Relaxed structures: P63/mmc Mg(0001) on R-3m Ti5Al2C3(0001)

1 cell of Mg(0001) on 1 of Ti5Al2C3(0001), with [1-210] along [1-210]; the film is strained by −2.6% and −2.6% in the plane and +1.3% along its normal. The learned potential PET-MAD placed the film on the substrate, for up to three pairs of terminations. DFT then relaxed up to 6 Å on each side of the interface, with the rest of the substrate held and the rest of the film rigid, and the same atoms of each slab alone.

The interface (2 Al, 3 C, 5 Mg and 5 Ti atoms), relaxed in r2SCAN+rVV10:
15
Lattice="3.061 0 0 -1.5305 2.6509 0 0 0 40.32" pbc="T T F"
Al 1.536 0.882 6.782
Ti -1.53 2.65 9.011
C 0.001 1.766 10.172
Ti 1.531 0.883 11.315
Al 0 0 13.564
Ti 1.53 0.884 15.848
C 0 1.767 16.922
Ti 3.058 0.001 18.206
C 1.526 0.885 19.512
Ti -0.007 1.77 20.562
Mg -1.524 2.643 23.098
Mg 0.009 1.755 25.681
Mg -1.516 2.634 28.254
Mg 0.017 1.75 30.879
Mg -1.516 2.634 33.527

The strained slab of P63/mmc Mg(0001) alone (5 Mg atoms), relaxed in r2SCAN+rVV10:
5
Lattice="3.061 0 0 -1.5305 2.6509 0 0 0 24" pbc="T T F"
Mg 1.521 2.644 6.726
Mg -0.008 1.76 9.375
Mg 1.523 2.643 12.001
Mg -0.005 1.76 14.626
Mg 1.523 2.643 17.274

The interface (2 Al, 3 C, 5 Mg and 5 Ti atoms), relaxed in r2SCAN+rVV10:
15
Lattice="3.061 0 0 -1.5305 2.6509 0 0 0 40.32" pbc="T T F"
Ti -0.001 1.768 6.885
C 0 0 7.931
Ti 1.529 0.885 9.249
C 0.001 1.767 10.529
Ti 0 0 11.604
Al 1.53 0.884 13.887
Ti 3.056 0.001 16.146
C -0.004 1.768 17.287
Ti 1.524 0.886 18.436
Al 3.055 0.003 20.638
Mg 1.524 0.887 22.978
Mg 3.051 0.005 25.583
Mg 1.523 0.887 28.18
Mg 3.056 0.003 30.805
Mg 1.523 0.887 33.453

The interface (2 Al, 3 C, 5 Mg and 5 Ti atoms), relaxed in r2SCAN+rVV10:
15
Lattice="3.061 0 0 -1.5305 2.6509 0 0 0 40.32" pbc="T T F"
Ti 1.529 2.647 6.871
C -0.001 1.765 8.02
Ti 1.53 0.882 9.165
Al 0 0 11.423
Ti 1.53 0.884 13.706
C 0 1.767 14.785
Ti 3.059 0.001 16.074
C 1.526 0.887 17.361
Ti -0.004 1.77 18.444
Al -0.002 0.004 20.66
Mg -0.002 1.773 22.997
Mg 0 0.008 25.595
Mg -0.004 1.779 28.183
Mg -0.002 0.01 30.808
Mg -0.003 1.78 33.456

The slab of R-3m Ti5Al2C3(0001) alone (2 Al, 3 C and 5 Ti atoms), relaxed in r2SCAN+rVV10:
10
Lattice="3.061 0 0 -1.5305 2.6509 0 0 0 26.88" pbc="T T F"
Ti 1.529 2.647 6.535
C -0.001 1.765 7.684
Ti 1.53 0.882 8.828
Al 0 0 11.087
Ti 1.53 0.884 13.37
C 0 1.767 14.449
Ti 0 0.002 15.74
C 1.532 0.884 17.022
Ti 0.002 1.769 18.113
Al 0.001 0.006 20.345
